Relaxed structures from a DFT study of these cases:
- Al vacancy in Al3V (I4/mmm)
- interstitial V in Al3V (I4/mmm)
- interstitial Al in Al3V (I4/mmm)
- V on Al's site in Al3V (I4/mmm)
- V vacancy in Al3V (I4/mmm)
- Al on V's site in Al3V (I4/mmm)

They can include metastable forms and reference structures, such as a clean host or a free molecule. Learned potentials proposed many of the starting structures, and made any amorphous part.

A periodic cell (Al193V64), relaxed in r2SCAN:
257
Lattice="0 0 -16.4825 0 -14.9803 8.2412 -14.9803 0 8.2412" pbc="T T T"
Al 0 -1.878 -14.41
Al -1.878 0 -14.41
Al 0 -3.752 -12.36
V -1.874 -1.874 -12.36
Al -3.752 0 -12.36
Al 0 0 -12.36
Al 0 -9.363 -10.295
Al -1.875 -7.493 -10.303
Al -3.752 -5.624 -10.303
Al 0 -5.627 -10.306
Al -5.624 -3.752 -10.303
Al -1.879 -3.757 -10.315
Al -7.493 -1.875 -10.303
Al -3.757 -1.879 -10.315
Al 0 -1.878 -10.31
Al -9.363 0 -10.295
Al -5.627 0 -10.306
Al -1.878 0 -10.31
V 0 -3.769 -8.267
Al -1.901 -1.901 -8.289
V -3.769 0 -8.267
Al -1.901 -13.08 -8.19
V -3.759 -11.221 -8.233
V 0 -11.211 -8.212
Al -5.624 -9.356 -8.236
Al -1.881 -9.35 -8.23
V -7.49 -7.49 -8.24
V -3.751 -7.49 -8.24
V 0 -7.49 -8.24
Al -9.356 -5.624 -8.236
Al -5.624 -5.624 -8.243
Al -1.881 -5.63 -8.249
V -11.221 -3.759 -8.233
V -7.49 -3.751 -8.24
V -3.759 -3.759 -8.246
Al -13.08 -1.901 -8.19
Al -9.35 -1.881 -8.23
Al -5.63 -1.881 -8.249
V -11.211 0 -8.212
V -7.49 0 -8.24
V 0 0 -8.211
Al 0 -2.098 -6.329
Al -2.098 0 -6.329
Al -3.757 -13.101 -6.164
Al 0 -13.103 -6.169
Al -5.624 -11.228 -6.177
Al -1.879 -11.223 -6.164
Al -7.488 -9.356 -6.178
Al -3.752 -9.356 -6.177
Al 0 -9.353 -6.173
Al -9.356 -7.488 -6.178
Al -5.624 -7.493 -6.178
Al -1.875 -7.487 -6.176
Al -11.228 -5.624 -6.177
Al -7.493 -5.624 -6.178
Al -3.763 -5.634 -6.18
Al 0 -5.617 -6.184
Al -13.101 -3.757 -6.164
Al -9.356 -3.752 -6.177
Al -5.634 -3.763 -6.18
Al -1.919 -3.784 -6.185
Al -11.223 -1.879 -6.164
Al -7.487 -1.875 -6.176
Al -3.784 -1.919 -6.185
Al -13.103 0 -6.169
Al -9.353 0 -6.173
Al -5.617 0 -6.184
Al 0 0 -5.238
V -9.361 -13.102 -4.119
V -5.622 -13.106 -4.119
V -1.874 -13.107 -4.119
Al -11.233 -11.233 -4.119
Al -7.488 -11.23 -4.119
Al -3.752 -11.228 -4.119
Al 0 -11.229 -4.119
V -13.102 -9.361 -4.119
V -9.359 -9.359 -4.119
V -5.621 -9.36 -4.119
V -1.874 -9.359 -4.119
Al -11.23 -7.488 -4.119
Al -7.49 -7.49 -4.119
Al -3.75 -7.492 -4.119
Al 0 -7.487 -4.119
V -13.106 -5.622 -4.119
V -9.36 -5.621 -4.119
V -5.621 -5.621 -4.119
V -1.878 -5.619 -4.119
Al -11.228 -3.752 -4.119
Al -7.492 -3.75 -4.119
Al 0 -3.753 -4.119
Al -3.747 -3.747 -4.119
V -13.107 -1.874 -4.119
V -9.359 -1.874 -4.119
V -5.619 -1.878 -4.119
V -1.814 -1.814 -4.119
Al -11.229 0 -4.119
Al -7.487 0 -4.119
Al -3.753 0 -4.119
Al 0 0 -3.001
Al -11.196 -13.061 -2.053
Al -7.493 -13.105 -2.061
Al -3.757 -13.101 -2.074
Al 0 -13.103 -2.069
Al -13.061 -11.196 -2.053
Al -9.346 -11.217 -2.058
Al -5.624 -11.228 -2.061
Al -1.879 -11.223 -2.074
Al -7.488 -9.356 -2.06
Al -3.752 -9.356 -2.061
Al 0 -9.353 -2.064
Al -11.217 -9.346 -2.058
Al -13.105 -7.493 -2.061
Al -9.356 -7.488 -2.06
Al -5.624 -7.493 -2.06
Al -1.875 -7.487 -2.061
Al -11.228 -5.624 -2.061
Al -7.493 -5.624 -2.06
Al -3.763 -5.634 -2.058
Al 0 -5.617 -2.054
Al -13.101 -3.757 -2.074
Al -9.356 -3.752 -2.061
Al -5.634 -3.763 -2.058
Al -1.919 -3.784 -2.053
Al -11.223 -1.879 -2.074
Al -7.487 -1.875 -2.061
Al -3.784 -1.919 -2.053
Al -13.103 0 -2.069
Al -9.353 0 -2.064
Al -5.617 0 -2.054
Al 0 -2.098 -1.909
Al -2.098 0 -1.909
Al -9.35 -13.099 0.011
Al -5.63 -13.099 -0.007
Al -1.901 -13.08 -0.048
V -11.221 -11.221 0.008
V -7.49 -11.229 0.002
V -3.759 -11.221 -0.005
V 0 -11.211 -0.026
Al -13.099 -9.35 0.011
Al -9.356 -9.356 0.005
Al -5.624 -9.356 -0.002
Al -1.881 -9.35 -0.007
V -11.229 -7.49 0.002
V -7.49 -7.49 0.002
V -3.751 -7.49 0.002
V 0 -7.49 0.002
Al -13.099 -5.63 -0.007
Al -9.356 -5.624 -0.002
Al -5.624 -5.624 0.005
Al -1.881 -5.63 0.011
V -11.221 -3.759 -0.005
V -7.49 -3.751 0.002
V -3.759 -3.759 0.008
V 0 -3.769 0.029
Al -13.08 -1.901 -0.048
Al -9.35 -1.881 -0.007
Al -5.63 -1.881 0.011
V -11.211 0 -0.026
V -7.49 0 0.002
V -3.769 0 0.029
V 0 0 -0.027
Al -13.08 -13.08 0.051
Al -1.901 -1.901 0.051
Al 0 -12.882 1.913
Al -12.882 0 1.913
Al -11.223 -13.101 2.077
Al -7.487 -13.105 2.065
Al -3.784 -13.061 2.056
Al -13.101 -11.223 2.077
Al -9.356 -11.228 2.065
Al -5.634 -11.217 2.061
Al -1.919 -11.196 2.056
Al -11.228 -9.356 2.065
Al -7.493 -9.356 2.064
Al 0 -9.363 2.057
Al -3.763 -9.346 2.061
Al -13.105 -7.487 2.065
Al -9.356 -7.493 2.064
Al -5.624 -7.488 2.064
Al -1.875 -7.493 2.065
Al -11.217 -5.634 2.061
Al -7.488 -5.624 2.064
Al -3.752 -5.624 2.065
Al 0 -5.627 2.068
Al -13.061 -3.784 2.056
Al -9.346 -3.763 2.061
Al -5.624 -3.752 2.065
Al -1.879 -3.757 2.077
Al -11.196 -1.919 2.056
Al -7.493 -1.875 2.065
Al -3.757 -1.879 2.077
Al -9.363 0 2.057
Al -5.627 0 2.068
V -1.814 -13.166 4.122
V -13.107 -13.107 4.122
V -9.359 -13.106 4.122
V -5.619 -13.102 4.122
Al -11.228 -11.228 4.122
Al -7.492 -11.23 4.122
Al -3.747 -11.233 4.122
Al 0 -11.228 4.122
V -13.106 -9.359 4.122
V -9.36 -9.36 4.122
V -5.621 -9.359 4.122
V -1.878 -9.361 4.122
Al -11.23 -7.492 4.122
Al -7.49 -7.49 4.122
Al -3.75 -7.488 4.122
Al 0 -7.493 4.122
V -13.102 -5.619 4.122
V -9.359 -5.621 4.122
V -5.621 -5.621 4.122
V -1.874 -5.622 4.122
Al -7.488 -3.75 4.122
Al -3.752 -3.752 4.122
Al -11.233 -3.747 4.122
V -9.361 -1.878 4.122
V -5.622 -1.874 4.122
V -13.166 -1.814 4.122
Al -11.228 0 4.122
Al -7.493 0 4.122
Al -11.223 -13.101 6.168
Al -7.487 -13.105 6.18
Al -3.784 -13.061 6.189
Al -13.101 -11.223 6.168
Al -9.356 -11.228 6.18
Al -5.634 -11.217 6.183
Al -1.919 -11.196 6.189
Al -11.228 -9.356 6.18
Al -7.493 -9.356 6.181
Al -3.763 -9.346 6.183
Al -13.105 -7.487 6.18
Al -9.356 -7.493 6.181
Al -5.624 -7.488 6.181
Al -11.217 -5.634 6.183
Al -7.488 -5.624 6.181
Al -13.061 -3.784 6.189
Al -9.346 -3.763 6.183
Al -11.196 -1.919 6.189
Al 0 -12.883 6.332
Al -12.883 0 6.332
Al -13.08 -13.08 8.193
Al -9.35 -13.099 8.234
V -11.221 -11.221 8.237
V -7.49 -11.229 8.243
Al -13.099 -9.35 8.234
Al -9.356 -9.356 8.239
V -11.229 -7.49 8.243
Al -5.63 -13.099 8.252
Al -13.099 -5.63 8.252
Al -11.196 -13.061 10.297
Al -7.493 -13.105 10.306
Al -13.061 -11.196 10.297
Al -9.346 -11.217 10.302
Al -11.217 -9.346 10.302
Al -13.105 -7.493 10.306
V -13.166 -13.166 12.363

A periodic cell (Al192V65), relaxed in r2SCAN:
257
Lattice="0 0 -16.4825 0 -14.9803 8.2412 -14.9803 0 8.2412" pbc="T T T"
Al -0.009 -1.866 -14.398
Al -3.751 -3.748 -12.355
Al -0.004 -3.746 -12.361
V -1.88 -1.87 -12.349
Al -0.009 -9.361 -10.295
Al -1.878 -7.491 -10.302
Al -3.748 -5.617 -10.299
Al -0.006 -5.625 -10.315
Al -5.618 -3.746 -10.296
Al -1.875 -3.746 -10.3
Al -7.492 -1.871 -10.305
Al -3.749 -1.873 -10.297
Al 0.001 -1.874 -10.298
Al -9.376 -0.007 -10.31
Al -5.624 0.001 -10.299
Al -1.877 0.001 -10.296
V -0.003 -3.76 -8.262
V -0.038 -14.942 -8.178
Al -1.904 -13.077 -8.203
V -3.764 -11.216 -8.223
V -0.018 -11.21 -8.219
Al -5.624 -9.357 -8.226
Al -1.886 -9.353 -8.232
V -7.485 -7.495 -8.23
V -3.749 -7.486 -8.235
V -0.008 -7.5 -8.249
Al -9.352 -5.628 -8.225
Al -5.615 -5.617 -8.235
Al -1.877 -5.62 -8.244
V -7.489 -3.747 -8.238
V -3.744 -3.741 -8.238
Al -9.365 -1.866 -8.238
Al -5.619 -1.871 -8.24
Al -1.874 -1.876 -8.242
V -7.495 0 -8.242
V 0.001 -0.001 -8.222
Al -1.889 -14.966 -6.152
Al -3.762 -13.098 -6.162
Al -0.014 -13.092 -6.152
Al -5.623 -11.227 -6.171
Al -1.882 -11.219 -6.162
Al -7.495 -9.363 -6.176
Al -3.754 -9.357 -6.171
Al -0.004 -9.353 -6.176
Al -9.363 -7.493 -6.178
Al -5.617 -7.486 -6.176
Al -1.882 -7.492 -6.177
Al -11.238 -5.619 -6.184
Al -7.488 -5.618 -6.178
Al -3.741 -5.609 -6.177
Al -0.02 -5.64 -6.195
Al -13.113 -3.741 -6.182
Al -9.362 -3.742 -6.184
Al -5.614 -3.742 -6.181
Al -1.863 -3.734 -6.17
Al -11.24 -1.867 -6.182
Al -7.49 -1.869 -6.183
Al -3.747 -1.871 -6.175
Al -3.757 -14.977 -4.109
Al -0.005 -14.975 -4.105
V -5.627 -13.107 -4.115
V -1.879 -13.101 -4.106
Al -7.496 -11.238 -4.119
Al -3.751 -11.229 -4.112
Al -0.004 -11.224 -4.109
V -9.365 -9.368 -4.124
V -5.619 -9.361 -4.119
V -1.873 -9.354 -4.115
Al -11.235 -7.498 -4.13
Al -7.488 -7.493 -4.126
Al -3.742 -7.484 -4.119
V -13.109 -5.621 -4.131
V -9.36 -5.621 -4.133
V -5.612 -5.615 -4.124
V -1.863 -5.604 -4.119
Al -11.234 -3.747 -4.134
Al -7.482 -3.745 -4.13
Al -3.737 -3.736 -4.118
V -13.11 -1.871 -4.119
V -9.359 -1.872 -4.131
V -5.612 -1.866 -4.122
V -1.883 -1.838 -4.096
Al -7.498 -13.112 -2.062
Al -3.751 -13.104 -2.06
Al -0.001 -13.103 -2.055
Al -9.357 -11.23 -2.062
Al -5.622 -11.236 -2.063
Al -1.876 -11.229 -2.06
Al -11.235 -9.369 -2.063
Al -7.485 -9.365 -2.068
Al -3.744 -9.358 -2.063
Al -0.001 -9.356 -2.058
Al -13.109 -7.508 -2.083
Al -9.356 -7.503 -2.077
Al -5.616 -7.495 -2.068
Al -1.868 -7.482 -2.062
Al -11.224 -5.63 -2.087
Al -7.477 -5.624 -2.077
Al -3.75 -5.623 -2.062
Al -13.105 -3.751 -2.082
Al -9.35 -3.756 -2.087
Al -5.611 -3.745 -2.063
Al -11.23 -1.875 -2.082
Al -7.472 -1.872 -2.083
Al -13.106 -0.001 -2.057
Al -11.219 -13.082 -2.044
Al -13.116 -11.238 -2.048
Al -1.898 -3.762 -2.044
Al -3.742 -1.864 -2.048
Al -0.161 -1.848 -1.849
Al -13.103 -5.671 -0.076
V -11.201 -3.78 -0.061
Al -9.31 -1.877 -0.076
V -11.236 -14.962 0.023
V -3.75 -14.975 -0.001
Al -9.362 -13.102 0.005
Al -5.624 -13.105 -0.004
Al -1.887 -13.094 -0.014
V -11.231 -11.221 0.01
V -7.49 -11.236 -0.004
V -3.754 -11.226 -0.009
V -0.005 -11.231 -0.001
Al -13.11 -9.361 0.001
Al -9.353 -9.369 -0.007
Al -5.615 -9.365 -0.013
Al -1.876 -9.356 -0.004
V -11.221 -7.511 -0.02
V -7.475 -7.506 -0.016
V -3.744 -7.49 -0.004
V 0 -7.486 0
Al -9.335 -5.645 -0.036
Al -5.612 -5.628 -0.007
Al -1.879 -5.618 0.005
V -7.469 -3.76 -0.02
V -3.759 -3.75 0.01
V -0.019 -3.744 0.023
Al -13.103 -1.877 0.005
Al -5.619 -1.871 0.001
Al -13.116 -13.051 0.078
Al -1.929 -1.864 0.078
Al -13.087 -3.902 1.852
Al -11.078 -1.893 1.852
Al -1.918 -14.961 2.017
Al -0.019 -13.063 2.017
Al -13.103 -7.484 2.05
Al -9.329 -7.52 2.046
Al -11.185 -5.674 2.008
Al -7.461 -5.651 2.046
Al -9.306 -3.796 2.008
Al -7.497 -1.877 2.05
Al -13.114 -14.971 2.085
Al -9.364 -14.975 2.061
Al -5.621 -14.976 2.057
Al -11.232 -13.097 2.076
Al -7.491 -13.105 2.06
Al -3.768 -13.083 2.055
Al -13.111 -11.214 2.086
Al -9.361 -11.231 2.063
Al -5.626 -11.229 2.051
Al -1.897 -11.213 2.055
Al -11.23 -9.361 2.056
Al -7.479 -9.374 2.051
Al -3.751 -9.354 2.051
Al -0.004 -9.36 2.057
Al -5.607 -7.501 2.051
Al -1.876 -7.489 2.06
Al -3.75 -5.62 2.063
Al -0.005 -5.616 2.061
Al -5.619 -3.751 2.056
Al -1.884 -3.748 2.076
Al -14.97 -1.865 2.088
Al -3.767 -1.87 2.086
Al -13.115 -0.011 2.088
V -12.573 -2.408 3.719
Al -11.235 -14.976 4.122
Al -7.488 -14.974 4.116
Al -3.765 -14.96 4.125
Al -0.286 -14.695 4.072
V -13.111 -13.1 4.133
V -9.363 -13.104 4.122
V -5.627 -13.096 4.122
V -1.983 -12.998 4.131
Al -11.232 -11.229 4.128
Al -7.492 -11.233 4.122
Al -3.786 -11.195 4.122
Al -0.021 -11.216 4.125
V -13.105 -9.354 4.124
V -9.355 -9.368 4.122
V -5.619 -9.361 4.122
V -1.884 -9.354 4.122
Al -14.975 -7.478 4.121
Al -11.218 -7.506 4.119
Al -7.453 -7.527 4.122
Al -3.747 -7.488 4.122
Al -0.007 -7.493 4.116
V -9.256 -5.724 4.113
V -13.077 -5.624 4.098
V -5.612 -5.626 4.122
V -1.876 -5.618 4.122
Al -7.474 -3.762 4.119
Al -14.948 -3.709 4.122
V -9.356 -1.904 4.098
V -5.627 -1.875 4.124
Al -11.271 -0.032 4.122
Al -7.502 -0.005 4.121
Al -10.953 -4.027 4.172
V -13.646 -1.334 4.524
Al -9.355 -14.974 6.168
Al -5.62 -14.971 6.187
Al -1.933 -14.926 6.235
Al -11.234 -13.106 6.183
Al -7.489 -13.102 6.181
Al -3.778 -13.071 6.197
Al -0.054 -13.048 6.235
Al -13.108 -11.232 6.185
Al -9.363 -11.233 6.184
Al -5.632 -11.221 6.193
Al -1.909 -11.202 6.197
Al -11.235 -9.362 6.186
Al -7.488 -9.367 6.192
Al -3.76 -9.348 6.193
Al -13.11 -7.488 6.177
Al -9.341 -7.509 6.188
Al -5.613 -7.492 6.192
Al -11.22 -5.659 6.227
Al -14.973 -5.604 6.173
Al -7.471 -5.639 6.188
Al -9.321 -3.761 6.227
Al -13.104 -3.731 6.156
Al -11.249 -1.876 6.156
V -11.22 -14.978 8.22
V -7.48 -14.972 8.234
Al -13.105 -13.107 8.24
Al -9.36 -13.103 8.238
V -11.239 -11.236 8.244
V -7.495 -11.231 8.247
Al -13.11 -9.361 8.242
Al -9.363 -9.366 8.248
V -11.234 -7.491 8.244
Al -13.115 -5.615 8.245
V -11.24 -3.74 8.224
Al -13.116 -1.865 8.239
V -3.77 -14.962 8.263
Al -5.627 -13.094 8.25
Al -9.34 -14.96 10.287
Al -5.628 -14.976 10.306
Al -11.246 -13.118 10.312
Al -7.489 -13.099 10.306
Al -13.109 -11.233 10.308
Al -9.371 -11.24 10.305
Al -11.238 -9.366 10.302
Al -13.112 -7.49 10.3
V -13.142 -13.097 12.387
V -9.376 -13.118 12.363
Al -11.244 -11.244 12.364
V -13.114 -9.368 12.361
Al -13.132 -14.82 14.633

A periodic cell (Al191V64), relaxed in r2SCAN:
255
Lattice="0 0 -16.4825 0 -14.9803 8.2412 -14.9803 0 8.2412" pbc="T T T"
Al -0.003 -1.871 -14.43
Al -0.001 -7.492 -12.358
Al -0.001 -3.743 -12.366
V -1.873 -1.875 -12.363
Al -0.003 -9.365 -10.294
Al -1.873 -7.492 -10.298
Al -3.744 -5.617 -10.301
Al -0.001 -5.617 -10.301
Al -5.615 -3.743 -10.302
Al -1.873 -3.742 -10.303
Al -7.488 -1.87 -10.302
Al -3.743 -1.867 -10.309
Al -0.002 -1.867 -10.309
Al -9.362 0.001 -10.301
Al -1.873 -9.39 -8.241
V -3.744 -7.483 -8.241
V -0.001 -7.483 -8.241
Al -5.616 -5.617 -8.241
Al -1.873 -5.618 -8.241
V -7.489 -3.744 -8.241
V -3.745 -3.743 -8.241
V 0 -3.743 -8.241
Al -9.362 -1.871 -8.241
Al -5.614 -1.868 -8.241
Al -1.873 -1.869 -8.241
V -11.228 0.001 -8.241
V -7.488 0 -8.241
Al -1.873 -14.951 -6.262
Al -3.715 -13.108 -6.262
Al -0.03 -13.108 -6.262
Al -1.873 -11.265 -6.262
Al -5.616 -11.238 -6.188
Al -7.491 -9.364 -6.18
Al -3.742 -9.365 -6.188
Al -0.003 -9.365 -6.188
Al -9.363 -7.491 -6.181
Al -5.617 -7.49 -6.18
Al -1.873 -7.492 -6.184
Al -11.236 -5.618 -6.181
Al -7.49 -5.617 -6.181
Al -3.744 -5.617 -6.181
Al -0.001 -5.617 -6.181
Al -13.109 -3.746 -6.18
Al -9.362 -3.744 -6.181
Al -5.615 -3.743 -6.18
Al -1.873 -3.742 -6.18
Al -11.235 -1.872 -6.18
Al -7.488 -1.87 -6.18
Al -3.743 -1.867 -6.174
Al -0.002 -1.867 -6.174
Al -9.362 0.001 -6.181
Al -3.736 -14.972 -4.158
Al -0.009 -14.972 -4.158
V -1.873 -13.108 -4.15
Al -3.736 -11.244 -4.158
Al -0.009 -11.244 -4.158
V -5.621 -13.108 -4.121
Al -11.237 -11.236 -4.116
Al -7.488 -11.236 -4.125
V -9.363 -9.362 -4.121
V -5.619 -9.362 -4.119
V -1.873 -9.36 -4.121
Al -11.236 -7.49 -4.121
Al -7.49 -7.49 -4.12
Al -3.744 -7.492 -4.125
Al -0.001 -7.492 -4.125
V -13.107 -5.618 -4.121
V -9.363 -5.618 -4.121
V -5.618 -5.618 -4.121
V -1.873 -5.618 -4.121
Al -11.236 -3.745 -4.12
Al -7.49 -3.745 -4.121
Al -3.744 -3.743 -4.116
Al -0.001 -3.743 -4.116
V -13.107 -1.874 -4.119
V -9.363 -1.873 -4.121
V -5.619 -1.874 -4.122
V -1.873 -1.875 -4.12
Al -11.237 0.001 -4.125
Al -7.488 0.001 -4.116
Al -5.612 -14.978 -2.068
Al -1.873 -14.978 -2.072
Al -11.237 -13.108 -2.057
Al -7.487 -13.108 -2.062
Al -3.743 -13.108 -2.072
Al -0.002 -13.108 -2.072
Al -13.11 -11.238 -2.053
Al -9.362 -11.237 -2.06
Al -5.612 -11.238 -2.068
Al -1.873 -11.237 -2.072
Al -11.235 -9.364 -2.061
Al -7.488 -9.365 -2.061
Al -3.743 -9.368 -2.068
Al -0.002 -9.368 -2.068
Al -13.109 -7.49 -2.061
Al -9.362 -7.491 -2.06
Al -5.615 -7.493 -2.061
Al -1.873 -7.493 -2.062
Al -11.236 -5.617 -2.06
Al -7.49 -5.618 -2.06
Al -3.744 -5.618 -2.06
Al -0.001 -5.618 -2.06
Al -13.11 -3.743 -2.061
Al -9.363 -3.744 -2.06
Al -5.617 -3.746 -2.061
Al -1.873 -3.744 -2.057
Al -11.238 -1.87 -2.061
Al -7.491 -1.872 -2.061
Al -3.742 -1.871 -2.053
Al -0.003 -1.871 -2.053
Al -9.364 0.001 -2.06
V -3.743 -14.978 0
V -0.003 -14.978 0
Al -13.135 -13.108 0
Al -9.363 -13.108 0
Al -5.614 -13.108 0
Al -1.873 -13.108 0
V -14.927 -11.182 0
V -11.228 -11.236 0
V -7.488 -11.236 0
V -3.743 -11.238 0
V -0.003 -11.238 0
Al -13.101 -9.356 0
Al -9.362 -9.364 0
Al -5.614 -9.367 0
Al -1.873 -9.366 0
V -11.232 -7.487 0
V -7.489 -7.491 0
V -3.745 -7.492 0
V 0 -7.492 0
Al -13.109 -5.617 0
Al -9.363 -5.618 0
Al -5.616 -5.618 0
Al -1.873 -5.618 0
V -3.744 -3.752 0
V -0.001 -3.752 0
V -11.236 -3.744 0
V -7.494 -3.749 0
Al -13.112 -1.868 0
Al -9.363 -1.871 0
Al -5.625 -1.88 0
Al -1.873 -1.846 0
V -3.798 -0.053 0
V -11.237 0 0
V -7.497 0.001 0
Al -13.11 -14.977 2.053
Al -5.612 -14.978 2.068
Al -1.873 -14.978 2.072
Al -11.237 -13.108 2.057
Al -7.487 -13.108 2.062
Al -3.743 -13.108 2.072
Al -0.002 -13.108 2.072
Al -13.11 -11.238 2.053
Al -9.362 -11.237 2.06
Al -5.612 -11.238 2.068
Al -1.873 -11.237 2.072
Al -11.235 -9.364 2.061
Al -7.488 -9.365 2.061
Al -3.743 -9.368 2.068
Al -0.002 -9.368 2.068
Al -13.109 -7.49 2.061
Al -9.362 -7.491 2.06
Al -5.615 -7.493 2.061
Al -1.873 -7.493 2.062
Al -11.236 -5.617 2.06
Al -7.49 -5.618 2.06
Al -3.744 -5.618 2.06
Al -0.001 -5.618 2.06
Al -13.11 -3.743 2.061
Al -9.363 -3.744 2.06
Al -5.617 -3.746 2.061
Al -1.873 -3.744 2.057
Al -11.238 -1.87 2.061
Al -7.491 -1.872 2.061
Al -3.742 -1.871 2.053
Al -9.364 0.001 2.06
V -13.105 -13.108 4.12
V -9.363 -13.108 4.121
V -5.621 -13.108 4.121
Al -11.237 -11.236 4.116
Al -7.488 -11.236 4.125
V -13.107 -9.362 4.122
V -9.363 -9.362 4.121
V -5.619 -9.362 4.119
V -1.873 -9.36 4.121
Al -11.236 -7.49 4.121
Al -7.49 -7.49 4.12
Al -3.744 -7.492 4.125
V -13.107 -5.618 4.121
V -9.363 -5.618 4.121
V -5.618 -5.618 4.121
V -1.873 -5.618 4.121
Al -11.236 -3.745 4.12
Al -7.49 -3.745 4.121
Al -3.744 -3.743 4.116
V -13.107 -1.874 4.119
V -9.363 -1.873 4.121
V -5.619 -1.874 4.122
Al -11.237 0.001 4.125
Al -7.488 0.001 4.116
Al -3.736 -14.972 4.158
Al -0.009 -14.972 4.158
V -1.873 -13.108 4.15
Al -3.736 -11.244 4.158
Al -0.009 -11.244 4.158
Al -13.113 -14.978 6.174
Al -5.616 -14.977 6.188
Al -11.239 -13.108 6.18
Al -7.489 -13.108 6.184
Al -13.113 -11.238 6.174
Al -9.364 -11.237 6.181
Al -5.616 -11.238 6.188
Al -11.238 -9.365 6.18
Al -7.491 -9.364 6.18
Al -3.742 -9.365 6.188
Al -13.11 -7.493 6.18
Al -9.363 -7.491 6.181
Al -5.617 -7.49 6.18
Al -11.236 -5.618 6.181
Al -7.49 -5.617 6.181
Al -13.109 -3.746 6.18
Al -9.362 -3.744 6.181
Al -11.235 -1.872 6.18
Al -1.873 -14.951 6.262
Al -3.715 -13.108 6.262
Al -0.03 -13.108 6.262
Al -1.873 -11.265 6.262
Al -13.112 -13.108 8.241
Al -9.363 -13.108 8.241
Al -5.591 -13.108 8.241
V -11.237 -11.236 8.241
V -7.497 -11.236 8.241
V -3.798 -11.182 8.241
Al -13.112 -9.367 8.241
Al -9.363 -9.364 8.241
Al -5.625 -9.356 8.241
V -11.236 -7.491 8.241
V -7.494 -7.487 8.241
Al -13.109 -5.618 8.241
Al -9.363 -5.618 8.241
V -11.232 -3.749 8.241
Al -13.101 -1.88 8.241
V -14.927 -0.053 8.241
Al -13.113 -14.978 10.309
Al -5.616 -14.977 10.294
Al -11.239 -13.108 10.303
Al -7.489 -13.108 10.298
Al -13.113 -11.238 10.309
Al -9.364 -11.237 10.301
Al -11.238 -9.365 10.302
Al -13.11 -7.493 10.302
V -13.105 -13.108 12.363
V -9.363 -13.108 12.362
V -13.107 -9.362 12.36
Al -13.11 -14.977 14.43
